Relaxed crystal structures

KPd3Se3 (Imma), relaxed in r2SCAN+rVV10:
{"group": "Imma", "cell": {"a": 10.061, "b": 5.707, "c": 11.684}, "sites": [["K", "4e", 0, 0.25, 0.7563], ["Pd", "4b", 0, 0, 0.5], ["Pd", "8f", 0.1693, 0, 0], ["Se", "4e", 0, 0.25, 0.1004], ["Se", "8i", 0.3342, 0.25, 0.1048]]}

LiCu3Se3 (Pmmn), relaxed in r2SCAN+rVV10:
{"group": "Pmmn", "origin": 2, "cell": {"a": 3.762, "b": 11.207, "c": 6.179}, "sites": [["Li", "2a", 0.25, 0.25, 0.6468], ["Cu", "2b", 0.25, 0.75, 0.0019], ["Cu", "4e", 0.25, 0.0817, -0.0024], ["Se", "2a", 0.25, 0.25, 0.2407], ["Se", "4e", 0.25, 0.5811, 0.2561]]}

LiCu3Se3 (C2/m), relaxed in r2SCAN+rVV10:
{"group": "C2/m", "cell": {"a": 15.927, "b": 5.312, "c": 6.161, "beta": 87.68}, "sites": [["Li", "4i", 0.0926, 0, 0.647], ["Cu", "4g", 0, 0.2578, 0], ["Cu", "8j", 0.1688, 0.2534, -0.0044], ["Se", "4i", 0.0806, 0, 0.241], ["Se", "4i", 0.4123, 0, 0.2577], ["Se", "4i", 0.7447, 0, 0.2546]]}

LiCu3Se3 (Pmmn), relaxed in r2SCAN+rVV10:
{"group": "Pmmn", "origin": 2, "cell": {"a": 3.819, "b": 11.385, "c": 6.162}, "sites": [["Li", "2b", 0.25, 0.75, 0.51], ["Cu", "2b", 0.25, 0.75, 0.0304], ["Cu", "4e", 0.25, 0.0807, -0.0171], ["Se", "2a", 0.25, 0.25, 0.2204], ["Se", "4e", 0.25, 0.5748, 0.2556]]}

LiCu3Se3 (P21/m), relaxed in r2SCAN+rVV10:
{"group": "P2_1/m", "cell": {"a": 11.263, "b": 3.759, "c": 7.205, "beta": 121.64}, "sites": [["Li", "2e", 0.799, 0.25, 0.6476], ["Cu", "2e", 0.7526, 0.25, -0.0031], ["Cu", "2e", 0.0818, 0.25, -0.0016], ["Cu", "2e", 0.4154, 0.25, 0.0044], ["Se", "2e", 0.6647, 0.25, 0.2393], ["Se", "2e", 0.3373, 0.25, 0.2585], ["Se", "2e", 0.0015, 0.25, 0.2587]]}

LiCu3Se3 (R-3), relaxed in r2SCAN+rVV10:
{"group": "R-3", "cell": {"a": 6.638, "c": 19.833}, "sites": [["Li", "6c", 0, 0, 0.1659], ["Cu", "18f", 0.3319, 0.3331, -0.0376], ["Se", "18f", 0.3334, 0.3349, 0.0856]]}

LiCu3Se3 (R-3m), relaxed in r2SCAN+rVV10:
{"group": "R-3m", "cell": {"a": 3.952, "c": 55.662}, "sites": [["Li", "6c", 0, 0, 0.0559], ["Cu", "6c", 0, 0, 0.3189], ["Cu", "6c", 0, 0, 0.4297], ["Cu", "6c", 0, 0, 0.202], ["Se", "6c", 0, 0, 0.3629], ["Se", "6c", 0, 0, 0.2463], ["Se", "6c", 0, 0, 0.4774]]}

LiCu3Se3 (I4/mmm), relaxed in r2SCAN+rVV10:
{"group": "I4/mmm", "cell": {"a": 3.844, "c": 35.816}, "sites": [["Li", "4e", 0, 0, 0.3101], ["Cu", "4d", 0, 0.5, 0.25], ["Cu", "8g", 0, 0.5, 0.0791], ["Se", "4e", 0, 0, 0.0384], ["Se", "4e", 0, 0, 0.3811], ["Se", "4e", 0, 0, 0.2057]]}

LiCu3Se3 (R-3m), relaxed in r2SCAN:
{"group": "R-3m", "cell": {"a": 3.974, "c": 56.096}, "sites": [["Li", "6c", 0, 0, 0.0556], ["Cu", "6c", 0, 0, 0.3188], ["Cu", "6c", 0, 0, 0.4294], ["Cu", "6c", 0, 0, 0.2017], ["Se", "6c", 0, 0, 0.3626], ["Se", "6c", 0, 0, 0.2457], ["Se", "6c", 0, 0, 0.4776]]}

LiCu3Se3 (C2/m), relaxed in r2SCAN+rVV10:
{"group": "C2/m", "cell": {"a": 6.864, "b": 3.934, "c": 18.5, "beta": 94.39}, "sites": [["Li", "4i", 0.0318, 0, 0.1706], ["Cu", "4i", 0.1553, 0, 0.6069], ["Cu", "4i", 0.3253, 0, 0.9566], ["Cu", "4i", 0.3885, 0, 0.2958], ["Se", "4i", 0.2834, 0, 0.7366], ["Se", "4i", 0.3519, 0, 0.0893], ["Se", "4i", 0.4846, 0, 0.5671]]}
